Relaxed surfaces of CO2Sc3 (Immm)

Miller indices refer to the conventional cell with roughly a = 3.2 Å, b = 9.6 Å, c = 4.5 Å. A slab's termination, or an adsorbate's site, needn't be the most stable one. Unless it was free, the lattice is the bulk crystal's, which may come from another functional.

A (010) slab (3 C, 6 O and 9 Sc atoms), relaxed in r2SCAN:
18
Lattice="3.2043 0 0 0 4.5016 0 0 0 27.7208" pbc="T T F"
O 0 0 7.631
Sc 0 2.251 7.573
Sc 1.602 0 8.988
C 1.602 2.251 9.024
Sc 0 2.251 10.632
O 0 0 10.679
O 1.602 2.251 12.25
Sc 1.602 0 12.31
C 0 0 13.86
Sc 0 2.251 13.86
Sc 1.602 0 15.41
O 1.602 2.251 15.471
O 0 0 17.042
Sc 0 2.251 17.089
Sc 1.602 0 18.733
C 1.602 2.251 18.697
O 0 0 20.09
Sc 0 2.251 20.148

A (010) slab with CSc3 beyond the crystal's formula (6 C, 10 O and 18 Sc atoms), relaxed in r2SCAN:
34
Lattice="3.2043 0 0 0 9.0032 0 0 0 27.7208" pbc="T T F"
Sc 0 2.095 7.529
Sc 0 6.908 7.529
O 0 0 7.616
C 1.602 2.252 9.002
C 1.602 6.751 9.002
Sc 1.602 0 9.077
Sc 1.602 4.502 9.072
Sc 0 2.255 10.599
Sc 0 6.749 10.599
O 0 0 10.688
O 0 4.502 10.681
Sc 1.602 0 12.31
O 1.602 2.255 12.26
Sc 1.602 4.502 12.306
O 1.602 6.749 12.26
C 0 0 13.858
Sc 0 2.251 13.86
C 0 4.502 13.863
Sc 0 6.752 13.86
Sc 1.602 0 15.414
Sc 1.602 4.502 15.411
O 1.602 2.247 15.461
O 1.602 6.756 15.461
O 0 0 17.04
O 0 4.502 17.033
Sc 0 2.247 17.121
Sc 0 6.756 17.121
Sc 1.602 0 18.649
Sc 1.602 4.502 18.644
C 1.602 2.25 18.718
C 1.602 6.754 18.718
O 0 4.502 20.105
Sc 0 2.407 20.192
Sc 0 6.597 20.192

A (010) slab with Sc2O2 beyond the crystal's formula (4 C, 10 O and 14 Sc atoms), relaxed in r2SCAN:
28
Lattice="4.5016 0 0 0 6.4086 0 0 0 26.2274" pbc="T T F"
O 0 6.405 7.671
Sc 2.251 6.403 7.746
O 2.251 1.486 9.112
O 2.251 4.916 9.112
Sc 0 1.527 9.175
Sc 0 4.877 9.179
Sc 2.251 3.2 10.594
C 0 3.204 10.667
C 0 6.406 10.743
Sc 2.251 6.406 10.798
Sc 0 1.623 12.25
O 2.251 1.612 12.312
Sc 0 4.786 12.273
O 2.251 4.799 12.325
O 0 3.212 13.902
O 0 6.399 13.916
Sc 2.251 3.225 13.955
Sc 2.251 6.388 13.978
Sc 0 1.605 15.43
C 2.251 1.604 15.484
Sc 0 4.81 15.633
C 2.251 4.807 15.56
Sc 2.251 3.134 17.048
O 0 0.116 17.115
Sc 2.251 0.075 17.052
O 0 3.095 17.115
Sc 0 1.607 18.482
O 2.251 1.605 18.557

A (010) slab with Sc8O6 beyond the crystal's formula (2 C, 10 O and 14 Sc atoms), relaxed in r2SCAN:
26
Lattice="4.5016 0 0 0 6.4086 0 0 0 26.2274" pbc="T T F"
O 0 6.389 7.66
Sc 2.251 6.385 7.762
Sc 0 1.486 9.138
O 2.251 1.488 9.113
Sc 0 4.888 9.148
O 2.251 4.883 9.128
Sc 2.251 3.187 10.541
C 0 6.389 10.756
Sc 2.251 6.397 10.792
Sc 0 1.553 12.322
O 2.251 1.627 12.311
O 2.251 4.783 12.334
Sc 0 4.853 12.361
Sc 2.251 0.049 13.905
O 0 3.228 13.894
Sc 2.251 3.158 13.866
O 0 6.384 13.917
Sc 0 1.614 15.436
C 2.251 1.622 15.472
Sc 0 4.824 15.687
O 0 0.114 17.114
Sc 2.251 0.116 17.089
O 0 3.127 17.099
Sc 2.251 3.123 17.08
Sc 0 1.626 18.466
O 2.251 1.621 18.568
